Relaxed structures: SrZn2N2

In SrZn2N2, every Sr atom was replaced by Ca or Pb. Each began in the structure of SrZn2N2, and the atoms and the lattice relaxed within its symmetry.

CaZn2N2 (P2/m), unstable to distortion according to a learned potential, relaxed in r2SCAN (VASP):
{"group": "P2/m", "cell": {"a": 3.721, "b": 3.305, "c": 5.662, "beta": 104.27}, "sites": [["Ca", "1h", 0.5, 0.5, 0.5], ["N", "1c", 0, 0, 0.5], ["N", "1e", 0.5, 0.5, 0], ["Zn", "2m", 0.1996, 0, 0.8429]]}

CaZn2N2 (P2/m), unstable to distortion according to a learned potential, relaxed in PBEsol (GPAW):
{"group": "P2/m", "cell": {"a": 3.684, "b": 3.284, "c": 5.634, "beta": 104.17}, "sites": [["Ca", "1h", 0.5, 0.5, 0.5], ["N", "1c", 0, 0, 0.5], ["N", "1e", 0.5, 0.5, 0], ["Zn", "2m", 0.197, 0, 0.8431]]}

PbZn2N2 (P2/m), unstable to distortion according to a learned potential, relaxed in PBEsol (GPAW):
{"group": "P2/m", "cell": {"a": 4.044, "b": 3.311, "c": 5.6, "beta": 105.77}, "sites": [["N", "1c", 0, 0, 0.5], ["N", "1e", 0.5, 0.5, 0], ["Pb", "1h", 0.5, 0.5, 0.5], ["Zn", "2m", 0.203, 0, 0.8534]]}

CaZn2N2 (P2/m), held on the lattice of SrZn2N2, relaxed in r2SCAN (VASP):
{"group": "P2/m", "cell": {"a": 4.073, "b": 3.398, "c": 5.606, "beta": 106.9}, "sites": [["Ca", "1h", 0.5, 0.5, 0.5], ["N", "1c", 0, 0, 0.5], ["N", "1e", 0.5, 0.5, 0], ["Zn", "2m", 0.2112, 0, 0.8472]]}

CaZn2N2 (P2/m), held on the lattice of SrZn2N2, relaxed in PBEsol (GPAW):
{"group": "P2/m", "cell": {"a": 4.04, "b": 3.372, "c": 5.556, "beta": 106.72}, "sites": [["Ca", "1h", 0.5, 0.5, 0.5], ["N", "1c", 0, 0, 0.5], ["N", "1e", 0.5, 0.5, 0], ["Zn", "2m", 0.2079, 0, 0.8491]]}
